Relaxed point defects in BeGaPTe (R3m)

Each is one defect in a periodic cell, named by the atoms that it adds and removes. Nearby atoms may have rearranged, and its site needn't be the most stable one. Unless it was free, the lattice is the bulk crystal's, which may come from another functional.

Be in place of one Te atom (Be13Ga12P12Te11, charge -1, atomic moments summing to 0.5 μB), relaxed in r2SCAN+rVV10:
48
Lattice="-7.822 2.258 -6.3969 -1.9555 -7.9031 -6.3969 -9.7776 1.129 6.3969" pbc="T T T"
P -9.723 -5.635 -10.582
Ga -9.782 -3.375 -9.886
Te -13.898 -3.4 -7.272
Te -5.893 -3.415 -7.28
Te -3.714 -6.791 -7.237
Te -9.83 -3.349 -7.24
Te -7.745 0.092 -7.248
Be -11.842 -4.493 -6.393
Be -7.86 -4.535 -6.424
Be -3.922 -4.523 -6.392
Be -5.862 -1.165 -6.387
Be -9.741 -1.074 -6.382
Be -15.976 -4.544 -6.308
Be -19.149 -4.384 -6.279
P -11.711 -4.534 -4.279
P -7.857 -4.529 -4.315
P -13.697 -1.128 -4.254
P -15.659 -4.548 -4.205
P -3.918 -4.521 -4.244
P -17.619 -1.134 -4.225
P -9.777 -1.128 -4.248
P -5.866 -1.14 -4.24
P -11.723 2.259 -4.243
Ga -5.912 -5.62 -3.559
Ga -11.745 -2.289 -3.552
Ga -7.821 -2.301 -3.558
Ga -13.651 -5.628 -3.529
Ga -15.654 -2.271 -3.547
Ga -3.9 -2.259 -3.537
Ga -13.722 1.145 -3.549
Ga -9.76 1.133 -3.539
Ga -5.848 1.101 -3.458
Ga -9.759 -5.604 -3.25
Be -9.61 -5.527 -1.051
Te -7.901 -2.355 -0.876
Te -11.74 -2.269 -0.861
Te -3.913 -2.262 -0.868
Te -13.708 1.128 -0.852
Te -9.772 1.141 -0.87
Te -5.835 1.066 -0.82
Be -5.903 -3.403 0.002
Be -7.846 -0.058 0.021
Be -11.736 0 0.004
Be -3.811 0 0.02
Be -9.889 -3.556 0.05
P -7.829 0.049 2.136
P -11.723 0.001 2.151
Ga -9.737 -1.114 2.858

Be in place of one Te atom (Be13Ga12P12Te11, charge -3, atomic moments summing to 0.5 μB), loosely relaxed in r2SCAN+rVV10:
48
Lattice="-7.822 2.258 -6.3969 -1.9555 -7.9031 -6.3969 -9.7776 1.129 6.3969" pbc="T T T"
P -9.761 -5.633 -10.638
Ga -9.751 -3.379 -9.935
Te -13.758 -3.422 -7.256
Te -9.787 -3.37 -7.253
Te -5.881 -3.398 -7.285
Te -3.832 -6.786 -7.236
Te -7.79 0.087 -7.236
Be -15.899 -4.46 -6.427
Be -11.775 -4.509 -6.368
Be -7.826 -4.52 -6.37
Be -9.733 -1.097 -6.386
Be -19.263 -4.323 -6.349
P -15.639 -4.531 -4.289
P -3.905 -4.514 -4.256
P -13.688 -1.13 -4.265
P -5.864 -1.126 -4.26
P -11.696 -4.558 -4.248
P -7.848 -4.535 -4.247
P -9.782 -1.14 -4.246
P -11.742 2.255 -4.246
Ga -15.661 -2.272 -3.591
Ga -5.846 1.149 -3.551
Ga -13.674 -5.612 -3.536
Ga -5.887 -5.619 -3.526
Ga -11.751 -2.313 -3.539
Ga -7.807 -2.293 -3.527
Ga -3.895 -2.245 -3.549
Ga -13.74 1.138 -3.529
Ga -9.768 1.131 -3.535
Ga -9.733 -5.625 -3
Te -11.717 -2.287 -0.862
Te -7.891 -2.321 -0.859
Te -3.918 -2.263 -0.856
Te -9.786 1.118 -0.863
Te -5.86 1.111 -0.863
Te -13.702 1.158 -0.855
Be -9.707 -5.624 -0.802
Be -9.878 -3.666 -0.024
Be -13.685 -3.387 -0.007
Be -5.901 -3.411 -0.008
Be -7.834 -0.055 0.026
Be -15.644 0.005 -0.011
Be -11.767 -0.022 -0.013
Be -3.868 0.02 0.011
P -9.788 -3.384 2.112
P -11.725 0.001 2.134
P -7.832 0.046 2.147
Ga -9.737 -1.137 2.861

Be in place of one Ga atom (Be13Ga11P12Te12, charge -1), relaxed in r2SCAN+rVV10:
48
Lattice="-7.822 2.258 -6.3969 -1.9555 -7.9031 -6.3969 -9.7776 1.129 6.3969" pbc="T T T"
P -9.766 -5.645 -10.647
Ga -9.777 -3.383 -9.919
Te -3.903 -6.78 -7.263
Te -7.818 0.005 -7.267
Te -13.677 -3.395 -7.245
Te -9.773 -3.392 -7.246
Te -5.876 -3.398 -7.243
Be -19.513 -4.496 -6.396
Be -15.668 -4.495 -6.394
Be -3.907 -4.521 -6.379
Be -13.697 -1.135 -6.372
Be -9.763 -1.129 -6.377
Be -5.867 -1.13 -6.379
Be -11.719 -4.528 -6.336
Be -7.826 -4.522 -6.323
P -15.631 -4.528 -4.251
P -11.607 -4.601 -4.203
P -7.935 -4.588 -4.188
P -3.928 -4.523 -4.239
P -17.598 -1.123 -4.249
P -13.689 -1.133 -4.234
P -9.78 -1.141 -4.239
P -5.878 -1.147 -4.239
P -11.742 2.253 -4.239
Ga -13.63 -5.63 -3.554
Be -9.761 -5.639 -3.505
Ga -5.916 -5.633 -3.534
Ga -15.648 -2.268 -3.53
Ga -11.73 -2.319 -3.548
Ga -7.833 -2.317 -3.535
Ga -3.907 -2.26 -3.526
Ga -9.777 1.124 -3.532
Ga -5.856 1.12 -3.52
Ga -13.739 1.155 -3.544
Te -9.771 -5.645 -0.958
Te -11.73 -2.264 -0.856
Te -13.692 1.129 -0.855
Te -9.77 1.126 -0.864
Te -3.91 -2.262 -0.846
Te -7.823 -2.247 -0.848
Te -5.866 1.13 -0.849
Be -9.769 -3.424 0.004
Be -11.731 -0.002 0.01
Be -3.903 0.006 0.021
Be -7.819 0.012 0.064
P -11.733 -0.003 2.149
P -7.83 0.147 2.196
Ga -9.733 -1.094 2.836

Ga in place of one P atom (Be12Ga13P11Te12, charge -2), loosely relaxed in r2SCAN+rVV10:
48
Lattice="-7.822 2.258 -6.3969 -1.9555 -7.9031 -6.3969 -9.7776 1.129 6.3969" pbc="T T T"
Ga -9.802 -5.66 -10.784
Ga -9.737 -3.459 -9.946
Te -3.938 -6.773 -7.292
Te -13.678 -3.384 -7.252
Te -5.855 -3.379 -7.265
Te -7.837 -0.021 -7.291
Te -9.77 -3.368 -7.22
Be -15.642 -4.505 -6.383
Be -11.715 -4.521 -6.362
Be -7.809 -4.508 -6.372
Be -3.91 -4.528 -6.35
Be -13.681 -1.123 -6.364
Be -5.878 -1.12 -6.351
Be -9.785 -1.135 -6.326
P -15.621 -4.517 -4.257
P -11.729 -4.541 -4.232
P -7.774 -4.49 -4.245
P -3.879 -4.52 -4.215
P -13.683 -1.122 -4.228
P -9.818 -1.146 -4.194
P -5.854 -1.103 -4.216
P -11.767 2.231 -4.196
Ga -15.642 -2.258 -3.557
Ga -5.907 1.195 -3.552
Ga -5.83 -5.657 -3.543
Ga -13.704 -5.643 -3.536
Ga -9.726 -5.61 -3.541
Ga -11.738 -2.292 -3.523
Ga -3.957 -2.286 -3.537
Ga -7.815 -2.224 -3.544
Ga -13.721 1.148 -3.523
Ga -9.748 1.146 -3.525
Te -9.768 -5.639 -0.901
Te -7.817 -2.249 -0.856
Te -11.742 -2.258 -0.84
Te -3.911 -2.255 -0.841
Te -13.696 1.126 -0.841
Te -9.799 1.116 -0.814
Te -5.849 1.128 -0.825
Be -9.771 -3.389 0.014
Be -7.818 0.018 0.036
Be -11.734 0.002 0.066
Be -3.921 0.001 0.07
P -9.766 -3.368 2.14
P -11.762 -0.018 2.19
P -7.844 0.022 2.166
Ga -9.781 -1.145 2.862
Be -9.784 1.128 6.22

Ga in place of one P atom (Be12Ga13P11Te12, charge -1, atomic moments summing to 0.6 μB), relaxed in r2SCAN+rVV10:
48
Lattice="-7.822 2.258 -6.3969 -1.9555 -7.9031 -6.3969 -9.7776 1.129 6.3969" pbc="T T T"
Ga -9.797 -5.656 -10.605
Ga -9.752 -3.368 -9.987
Te -13.676 -3.384 -7.256
Te -9.774 -3.382 -7.263
Te -5.868 -3.387 -7.261
Te -3.925 -6.77 -7.242
Te -7.828 -0.013 -7.241
Be -15.615 -4.519 -6.367
Be -11.714 -4.528 -6.384
Be -7.827 -4.517 -6.379
Be -3.915 -4.504 -6.354
Be -13.687 -1.125 -6.369
Be -5.859 -1.137 -6.354
Be -9.796 -1.151 -6.348
P -15.588 -4.525 -4.237
P -11.715 -4.546 -4.236
P -7.793 -4.5 -4.238
P -3.906 -4.498 -4.224
P -9.829 -1.174 -4.218
P -13.694 -1.129 -4.231
P -5.846 -1.136 -4.225
P -11.798 2.237 -4.219
Ga -9.821 1.105 -3.579
Ga -5.84 1.139 -3.59
Ga -13.665 -5.652 -3.525
Ga -5.844 -5.658 -3.535
Ga -9.734 -5.62 -3.524
Ga -15.648 -2.261 -3.539
Ga -11.754 -2.297 -3.523
Ga -3.935 -2.274 -3.525
Ga -7.822 -2.232 -3.537
Ga -13.734 1.134 -3.523
Te -7.816 -2.246 -0.861
Te -9.794 1.122 -0.86
Te -5.861 1.132 -0.866
Te -9.756 -5.632 -0.844
Te -11.741 -2.257 -0.845
Te -3.912 -2.256 -0.846
Te -13.694 1.126 -0.846
Be -9.767 -3.358 0.029
Be -11.727 0.006 0.04
Be -7.825 0.025 0.011
Be -3.939 -0.002 0.048
P -9.754 -3.334 2.159
P -11.748 -0.008 2.179
P -7.841 0.031 2.159
Ga -9.772 -1.105 2.872
Be -9.77 1.134 6.231

Ga in place of one Te atom (Be12Ga13P12Te11, charge +1), relaxed in r2SCAN+rVV10:
48
Lattice="-7.822 2.258 -6.3969 -1.9555 -7.9031 -6.3969 -9.7776 1.129 6.3969" pbc="T T T"
P -9.77 -5.601 -10.57
Ga -9.799 -3.339 -9.879
Te -3.872 -6.709 -7.287
Te -13.71 -3.363 -7.299
Te -5.898 -3.385 -7.27
Te -7.781 0.102 -7.254
Te -9.791 -3.355 -7.238
Be -11.724 -4.525 -6.379
Be -7.85 -4.544 -6.416
Be -3.933 -4.46 -6.379
Be -13.707 -1.127 -6.377
Be -9.778 -1.094 -6.377
Be -5.887 -1.135 -6.373
Be -15.329 -4.702 -6.26
Be -8.013 2.221 -6.234
P -7.843 -4.551 -4.289
P -11.722 2.26 -4.267
P -15.686 -4.49 -4.224
P -11.697 -4.528 -4.245
P -3.917 -4.496 -4.247
P -13.674 -1.139 -4.245
P -9.769 -1.117 -4.249
P -5.887 -1.14 -4.246
P -17.622 -1.076 -4.136
Ga -13.663 -5.624 -3.577
Ga -5.877 -5.635 -3.599
Ga -7.837 -2.305 -3.567
Ga -13.685 1.129 -3.59
Ga -11.714 -2.27 -3.543
Ga -15.647 -2.219 -3.531
Ga -3.921 -2.24 -3.54
Ga -9.788 1.13 -3.516
Ga -5.882 1.101 -3.525
Ga -9.734 -5.747 -3.434
Ga -9.962 -5.26 -1.058
Te -7.885 -2.374 -0.891
Te -3.916 -2.25 -0.87
Te -11.744 -2.247 -0.858
Te -13.732 1.133 -0.896
Te -9.777 1.13 -0.864
Te -5.87 1.086 -0.876
Be -7.853 -0.075 -0.029
Be -11.748 0.017 -0.008
Be -3.906 -0.006 0.001
Be -9.881 -3.375 0.186
P -11.752 0.021 2.13
P -7.82 -0.027 2.09
Ga -9.78 -1.066 2.865

Ga in place of one Te atom (Be12Ga13P12Te11, charge +3), loosely relaxed in r2SCAN+rVV10:
48
Lattice="-7.822 2.258 -6.3969 -1.9555 -7.9031 -6.3969 -9.7776 1.129 6.3969" pbc="T T T"
P -9.738 -5.618 -10.594
Ga -9.813 -3.367 -9.89
Te -3.901 -6.741 -7.295
Te -13.706 -3.359 -7.27
Te -5.884 -3.387 -7.252
Te -7.773 0.01 -7.288
Te -9.775 -3.377 -7.241
Be -11.717 -4.532 -6.412
Be -7.836 -4.532 -6.398
Be -3.951 -4.495 -6.354
Be -13.671 -1.125 -6.361
Be -9.77 -1.12 -6.387
Be -5.856 -1.145 -6.367
Be -15.31 -4.723 -6.241
Be -8.13 2.074 -6.236
P -9.758 -1.107 -4.257
P -15.675 -4.497 -4.214
P -11.742 -4.506 -4.223
P -7.8 -4.507 -4.226
P -3.92 -4.512 -4.232
P -17.605 -1.168 -4.199
P -13.676 -1.118 -4.236
P -5.858 -1.139 -4.244
P -11.707 2.253 -4.238
Ga -9.756 -5.647 -3.773
Ga -13.703 -5.672 -3.58
Ga -11.708 -2.218 -3.586
Ga -7.824 -2.235 -3.564
Ga -5.852 -5.667 -3.545
Ga -3.917 -2.262 -3.522
Ga -15.61 -2.243 -3.512
Ga -13.644 1.13 -3.535
Ga -9.767 1.131 -3.518
Ga -5.859 1.089 -3.518
Ga -10.551 -5.229 -1.085
Te -11.755 -2.297 -0.898
Te -7.794 -2.292 -0.888
Te -3.894 -2.265 -0.865
Te -13.692 1.102 -0.874
Te -9.753 1.12 -0.859
Te -5.832 1.112 -0.857
Be -3.938 -0.056 0.042
Be -11.711 0.015 0.013
Be -7.808 0.002 0.011
Be -9.762 -2.997 0.168
P -11.738 -0.02 2.135
P -7.804 -0.022 2.178
Ga -9.788 -1.113 2.849

Ga in place of one Te atom (Be12Ga13P12Te11, charge -1), loosely relaxed in r2SCAN+rVV10:
48
Lattice="-7.822 2.258 -6.3969 -1.9555 -7.9031 -6.3969 -9.7776 1.129 6.3969" pbc="T T T"
P -9.724 -5.665 -10.572
Ga -9.769 -3.369 -9.944
Te -13.989 -3.368 -7.287
Te -9.863 -3.376 -7.278
Te -5.872 -3.447 -7.296
Te -3.614 -6.812 -7.244
Te -7.772 -0.028 -7.244
Be -11.907 -4.467 -6.424
Be -7.865 -4.503 -6.421
Be -5.847 -1.212 -6.388
Be -9.77 -1.127 -6.388
Be -16.098 -4.615 -6.304
P -11.751 -4.495 -4.309
P -7.867 -4.508 -4.307
P -3.925 -4.521 -4.251
P -13.712 -1.12 -4.273
P -9.788 -1.129 -4.254
P -15.677 -4.544 -4.209
P -5.861 -1.144 -4.244
P -11.718 2.26 -4.246
Ga -5.922 -5.617 -3.566
Ga -15.678 -2.253 -3.573
Ga -13.722 1.147 -3.563
Ga -13.663 -5.623 -3.537
Ga -11.76 -2.262 -3.541
Ga -7.827 -2.278 -3.547
Ga -3.898 -2.261 -3.539
Ga -9.768 1.126 -3.525
Ga -5.845 1.093 -3.44
Ga -9.796 -5.601 -3.337
Ga -9.797 -5.339 -0.938
Te -3.91 -2.266 -0.865
Te -11.752 -2.204 -0.86
Te -7.865 -2.199 -0.878
Te -13.734 1.121 -0.869
Te -9.785 1.16 -0.865
Te -5.784 1.106 -0.802
Be -13.665 -3.408 0.001
Be -9.826 -3.35 0.008
Be -5.934 -3.369 -0.014
Be -11.757 0.039 0.002
Be -7.813 0.033 0.025
Be -3.771 -0.002 0.022
Be -17.17 3.253 0.145
P -9.797 -3.343 2.14
P -11.732 0.01 2.147
P -7.834 0.056 2.139
Ga -9.75 -1.104 2.864

Ga in place of one Te atom (Be12Ga13P12Te11, charge -3), loosely relaxed in r2SCAN+rVV10:
48
Lattice="-7.822 2.258 -6.3969 -1.9555 -7.9031 -6.3969 -9.7776 1.129 6.3969" pbc="T T T"
P -9.801 -5.658 -10.674
Ga -9.744 -3.4 -9.979
Te -13.686 -3.396 -7.267
Te -9.771 -3.409 -7.274
Te -5.843 -3.376 -7.281
Te -3.889 -6.804 -7.242
Te -7.833 0.036 -7.239
Be -11.743 -4.52 -6.372
Be -7.794 -4.503 -6.369
Be -15.737 -4.423 -6.419
Be -13.699 -1.138 -6.393
Be -9.756 -1.14 -6.394
P -15.627 -4.524 -4.286
P -3.898 -4.517 -4.263
P -9.79 -1.154 -4.252
P -13.684 -1.129 -4.255
P -5.867 -1.117 -4.266
P -11.706 -4.561 -4.248
P -7.852 -4.537 -4.242
P -11.756 2.254 -4.249
Ga -15.656 -2.268 -3.584
Ga -5.862 1.165 -3.582
Ga -13.684 -5.62 -3.527
Ga -5.884 -5.619 -3.539
Ga -11.749 -2.318 -3.527
Ga -7.808 -2.291 -3.537
Ga -3.903 -2.248 -3.548
Ga -13.745 1.141 -3.524
Ga -9.784 1.119 -3.521
Ga -9.774 -5.648 -3.041
Te -11.695 -2.297 -0.851
Te -7.829 -2.258 -0.867
Te -3.912 -2.26 -0.856
Te -5.882 1.141 -0.877
Te -13.701 1.18 -0.852
Te -9.807 1.108 -0.844
Ga -9.781 -5.652 -0.628
Be -11.625 -6.71 0.001
Be -9.746 -3.52 -0.023
Be -13.663 -3.402 -0.008
Be -15.642 0.027 -0.011
Be -11.783 -0.03 -0.002
Be -7.829 -0.013 0.025
Be -3.91 0.022 0.005
P -9.773 -3.373 2.11
P -11.731 -0.004 2.144
P -7.842 0.04 2.148
Ga -9.748 -1.142 2.871

Ga in place of one Te atom (Be12Ga13P12Te11, charge +2, atomic moments summing to 0.6 μB), loosely relaxed in r2SCAN+rVV10:
48
Lattice="-7.822 2.258 -6.3969 -1.9555 -7.9031 -6.3969 -9.7776 1.129 6.3969" pbc="T T T"
P -9.746 -5.607 -10.594
Ga -9.803 -3.353 -9.891
Te -3.865 -6.725 -7.293
Te -13.71 -3.358 -7.283
Te -7.786 0.05 -7.277
Te -9.786 -3.362 -7.241
Te -5.895 -3.391 -7.245
Be -11.724 -4.527 -6.404
Be -7.86 -4.543 -6.398
Be -3.935 -4.48 -6.371
Be -13.692 -1.123 -6.367
Be -9.783 -1.108 -6.377
Be -5.881 -1.14 -6.369
Be -8.032 2.157 -6.261
Be -15.318 -4.716 -6.244
P -11.711 2.264 -4.254
P -15.682 -4.491 -4.213
P -11.73 -4.505 -4.246
P -7.831 -4.528 -4.243
P -3.917 -4.502 -4.241
P -17.612 -1.12 -4.171
P -13.681 -1.124 -4.237
P -9.765 -1.11 -4.248
P -5.874 -1.139 -4.242
Ga -9.774 -5.686 -3.585
Ga -13.683 -5.645 -3.574
Ga -5.866 -5.645 -3.571
Ga -7.832 -2.268 -3.556
Ga -11.718 -2.238 -3.557
Ga -13.664 1.136 -3.565
Ga -3.918 -2.251 -3.531
Ga -15.634 -2.231 -3.51
Ga -9.775 1.135 -3.524
Ga -5.872 1.096 -3.518
Ga -10.17 -5.291 -1.066
Te -11.751 -2.258 -0.878
Te -7.846 -2.336 -0.881
Te -3.904 -2.252 -0.869
Te -13.721 1.123 -0.886
Te -9.769 1.127 -0.866
Te -5.853 1.097 -0.861
Be -11.738 0.016 -0.001
Be -7.839 -0.035 -0.008
Be -3.911 -0.025 0.018
Be -9.829 -3.244 0.142
P -11.745 0.005 2.133
P -7.814 -0.022 2.136
Ga -9.786 -1.093 2.852

Ga in place of one Te atom (Be12Ga13P12Te11, charge -2, atomic moments summing to 0.5 μB), loosely relaxed in r2SCAN+rVV10:
48
Lattice="-7.822 2.258 -6.3969 -1.9555 -7.9031 -6.3969 -9.7776 1.129 6.3969" pbc="T T T"
P -9.767 -5.644 -10.615
Ga -9.758 -3.375 -9.938
Te -13.748 -3.413 -7.266
Te -9.79 -3.378 -7.262
Te -5.874 -3.396 -7.282
Te -3.84 -6.79 -7.235
Te -7.797 0.065 -7.238
Be -15.778 -4.529 -6.388
Be -11.769 -4.505 -6.383
Be -7.825 -4.516 -6.384
Be -9.747 -1.115 -6.386
Be -19.428 -4.449 -6.328
P -15.624 -4.542 -4.257
P -11.707 -4.543 -4.263
P -7.851 -4.535 -4.263
P -3.908 -4.515 -4.256
P -13.69 -1.13 -4.267
P -5.863 -1.13 -4.257
P -9.78 -1.141 -4.248
P -11.739 2.257 -4.248
Ga -15.658 -2.27 -3.584
Ga -13.661 -5.626 -3.524
Ga -5.89 -5.622 -3.539
Ga -11.747 -2.299 -3.538
Ga -7.812 -2.292 -3.539
Ga -3.898 -2.251 -3.54
Ga -13.73 1.137 -3.539
Ga -9.779 1.123 -3.521
Ga -5.842 1.135 -3.537
Ga -9.767 -5.638 -3.177
Te -11.728 -2.265 -0.858
Te -7.87 -2.297 -0.869
Te -3.91 -2.262 -0.852
Te -13.693 1.133 -0.859
Te -9.781 1.124 -0.856
Te -5.862 1.116 -0.863
Ga -9.697 -5.597 -0.754
Be -9.85 -3.496 0.008
Be -13.682 -3.386 -0.001
Be -5.895 -3.406 -0.008
Be -15.64 -0.001 -0.003
Be -11.753 -0.013 -0.003
Be -7.827 -0.038 0.014
Be -3.882 0.014 0.011
P -9.786 -3.363 2.139
P -11.725 0.001 2.144
P -7.832 0.037 2.134
Ga -9.743 -1.121 2.87

Ga in place of one Be atom (Be11Ga13P12Te12, charge +1), loosely relaxed in r2SCAN+rVV10:
48
Lattice="-7.822 2.258 -6.3969 -1.9555 -7.9031 -6.3969 -9.7776 1.129 6.3969" pbc="T T T"
P -9.779 -5.644 -10.486
Ga -9.778 -3.337 -9.89
Te -4.028 -6.693 -7.307
Te -13.674 -3.378 -7.257
Te -5.861 -3.383 -7.261
Te -7.812 -0.139 -7.308
Te -9.782 -3.395 -7.233
Be -15.611 -4.523 -6.385
Be -11.736 -4.521 -6.385
Be -7.809 -4.506 -6.383
Be -3.899 -4.472 -6.36
Be -13.681 -1.124 -6.378
Be -9.804 -1.148 -6.356
Be -5.825 -1.138 -6.36
Ga -7.842 2.25 -6.392
P -15.654 -4.509 -4.255
P -11.736 -4.51 -4.251
P -7.812 -4.511 -4.254
P -17.597 -1.141 -4.257
P -3.917 -4.514 -4.231
P -13.687 -1.128 -4.245
P -9.778 -1.131 -4.228
P -5.869 -1.135 -4.231
P -11.737 2.261 -4.23
Ga -13.689 -5.643 -3.594
Ga -9.774 -5.643 -3.599
Ga -5.869 -5.645 -3.519
Ga -15.634 -2.252 -3.532
Ga -11.736 -2.255 -3.529
Ga -7.824 -2.261 -3.519
Ga -3.914 -2.259 -3.512
Ga -13.686 1.124 -3.527
Ga -9.82 1.108 -3.487
Ga -5.826 1.103 -3.491
Te -9.685 -5.59 -0.918
Te -11.73 -2.256 -0.863
Te -7.806 -2.248 -0.861
Te -13.686 1.132 -0.861
Te -3.905 -2.254 -0.85
Te -9.793 1.121 -0.84
Te -5.879 1.132 -0.836
Be -9.767 -3.352 0.01
Be -11.74 -0.003 0.021
Be -7.83 0.001 0.013
Be -3.943 -0.011 0.039
P -7.817 -0.006 2.147
P -11.745 -0.008 2.157
Ga -9.776 -1.132 2.803

Te in place of one P atom (Be25Ga25P24Te26, charge +1), relaxed in r2SCAN+rVV10:
100
Lattice="-9.7776 -5.6451 6.3969 0 11.2901 6.3969 -9.7776 5.6451 -6.3969" pbc="T T T"
Te -9.773 5.649 -4.203
Ga -11.979 4.372 -3.423
Ga -7.571 4.37 -3.421
Ga -9.777 8.194 -3.421
Te -17.574 1.142 -0.89
Te -13.686 1.124 -0.853
Te -5.863 1.122 -0.853
Te -1.981 1.14 -0.892
Te -15.645 4.517 -0.853
Te -3.904 4.516 -0.855
Te -11.736 11.294 -0.854
Te -7.817 11.292 -0.854
Te -9.778 14.645 -0.892
Te -9.778 1.125 -0.84
Te -11.748 4.505 -0.807
Te -7.805 4.505 -0.804
Te -13.69 7.901 -0.841
Te -9.776 7.92 -0.804
Te -5.862 7.903 -0.84
Be -15.637 -0.011 0.01
Be -11.733 -0.006 0.02
Be -7.819 -0.006 0.015
Be -3.913 -0.013 0.015
Be -13.71 3.374 0.041
Be -9.776 3.37 0.03
Be -5.841 3.373 0.037
Be -15.649 6.775 0.019
Be -11.745 6.781 0.029
Be -7.805 6.782 0.03
Be -3.902 6.775 0.017
Be -13.691 10.164 0.015
Be -9.776 10.188 0.037
Be -5.86 10.166 0.017
Be -11.744 13.55 0.014
P -7.839 0.004 2.15
P -15.584 0.01 2.152
P -11.717 0.004 2.155
P -3.971 0.012 2.156
P -17.56 3.434 2.151
P -13.691 3.385 2.173
P -9.776 3.389 2.164
P -5.865 3.386 2.169
P -1.993 3.436 2.152
P -15.632 6.785 2.155
P -11.73 6.773 2.163
P -7.822 6.773 2.164
P -3.921 6.786 2.152
P -13.692 10.144 2.15
P -5.861 10.144 2.152
P -9.777 10.161 2.17
P -11.751 13.489 2.155
P -7.8 13.488 2.153
Ga -13.643 -1.136 2.874
Ga -9.777 -1.13 2.868
Ga -5.914 -1.135 2.874
Ga -15.634 2.264 2.911
Ga -11.73 2.257 2.883
Ga -7.823 2.256 2.883
Ga -3.922 2.268 2.91
Ga -13.687 5.648 2.883
Ga -9.776 5.645 2.883
Ga -5.864 5.647 2.882
Ga -17.583 5.688 2.874
Ga -1.972 5.691 2.876
Ga -15.645 9.033 2.869
Ga -11.735 9.031 2.883
Ga -7.818 9.031 2.883
Ga -3.91 9.033 2.869
Ga -13.717 12.381 2.874
Ga -9.775 12.403 2.911
Ga -5.835 12.381 2.876
Te -9.776 -1.128 5.534
Te -11.729 2.257 5.545
Te -7.822 2.256 5.545
Te -13.686 5.645 5.545
Te -9.776 5.643 5.541
Te -5.866 5.645 5.544
Te -15.642 9.03 5.535
Te -11.733 9.03 5.545
Te -7.82 9.028 5.544
Te -3.911 9.03 5.536
Be -11.723 -2.25 6.407
Be -7.827 -2.248 6.407
Be -9.776 1.127 6.404
Be -11.731 4.516 6.408
Be -7.82 4.515 6.406
Be -17.587 7.905 6.408
Be -13.689 7.904 6.404
Be -9.777 7.902 6.406
Be -5.863 7.904 6.404
P -9.778 1.129 8.539
P -11.736 4.514 8.544
P -7.818 4.515 8.542
P -13.689 7.902 8.539
P -9.776 7.907 8.542
P -5.865 7.904 8.539
Ga -9.777 3.386 9.234
Ga -11.734 6.776 9.233
Ga -7.82 6.775 9.234
Be -9.777 5.643 12.574

P in place of one Te atom (Be25Ga25P26Te24, charge -1), relaxed in r2SCAN+rVV10:
100
Lattice="-9.7776 -5.6451 6.3969 0 11.2901 6.3969 -9.7776 5.6451 -6.3969" pbc="T T T"
Be -9.777 5.646 -6.376
P -9.779 5.647 -4.234
Ga -11.735 4.516 -3.516
Ga -7.823 4.515 -3.517
Ga -9.781 7.906 -3.515
Te -17.601 1.129 -0.866
Te -13.683 1.122 -0.853
Te -5.872 1.12 -0.851
Te -1.953 1.132 -0.861
Te -15.647 4.524 -0.853
Te -3.91 4.526 -0.851
Te -11.743 11.29 -0.851
Te -7.813 11.286 -0.851
Te -9.774 14.678 -0.862
Te -9.776 1.14 -0.84
Te -11.732 4.517 -0.842
Te -7.825 4.519 -0.843
Te -13.678 7.898 -0.841
Te -9.777 7.899 -0.84
Te -5.882 7.894 -0.842
Be -15.647 0 0.019
Be -3.907 -0.003 0.017
Be -17.602 3.386 0.019
Be -13.692 3.386 0.03
Be -5.865 3.385 0.028
Be -1.95 3.392 0.016
Be -9.779 10.164 0.029
Be -11.734 13.555 0.018
Be -7.818 13.552 0.017
Be -9.778 3.406 0.067
Be -11.718 6.766 0.068
Be -7.84 6.764 0.075
P -15.654 6.781 2.15
P -15.646 0.001 2.161
P -11.733 -0.009 2.15
P -7.823 -0.005 2.153
P -3.911 0.002 2.159
P -17.601 3.388 2.161
P -13.683 3.392 2.168
P -9.775 3.435 2.207
P -5.872 3.391 2.166
P -1.958 3.388 2.158
P -7.867 6.748 2.215
P -11.692 6.754 2.208
P -3.904 6.779 2.153
P -13.695 10.165 2.153
P -9.778 10.154 2.167
P -5.86 10.167 2.152
P -11.732 13.549 2.159
P -7.825 13.547 2.158
Ga -9.777 -1.158 2.839
Ga -15.67 9.049 2.84
Ga -3.885 9.049 2.84
Ga -13.687 -1.134 2.873
Ga -5.868 -1.133 2.87
Ga -15.64 2.263 2.879
Ga -11.712 2.255 2.871
Ga -7.84 2.257 2.881
Ga -3.918 2.262 2.882
Ga -17.604 5.652 2.873
Ga -13.684 5.668 2.871
Ga -5.874 5.664 2.878
Ga -1.949 5.65 2.872
Ga -11.745 9.019 2.881
Ga -7.811 9.018 2.879
Ga -13.694 12.422 2.871
Ga -9.778 12.413 2.883
Ga -5.861 12.425 2.873
Ga -9.783 5.643 3.207
Te -9.773 -1.135 5.519
Te -11.713 2.298 5.537
Te -7.841 2.298 5.542
Te -13.644 5.644 5.537
Te -5.911 5.643 5.54
Te -15.649 9.039 5.521
Te -11.709 8.996 5.543
Te -7.846 8.994 5.54
Te -3.908 9.033 5.523
P -9.775 5.646 5.572
Be -11.515 4.644 6.32
Be -8.036 4.643 6.326
Be -9.776 7.654 6.327
Be -9.777 1.132 6.398
Be -13.668 1.155 6.411
Be -5.887 1.153 6.409
Be -15.611 4.522 6.41
Be -3.943 4.523 6.412
Be -13.688 7.905 6.398
Be -5.869 7.903 6.401
Be -11.723 11.262 6.409
Be -7.832 11.259 6.411
P -9.777 1.136 8.545
P -11.712 4.531 8.492
P -7.843 4.528 8.497
P -13.684 7.902 8.545
P -9.779 7.88 8.497
P -5.871 7.902 8.547
Ga -7.836 6.767 9.25
Ga -9.778 3.406 9.252
Ga -11.72 6.768 9.254
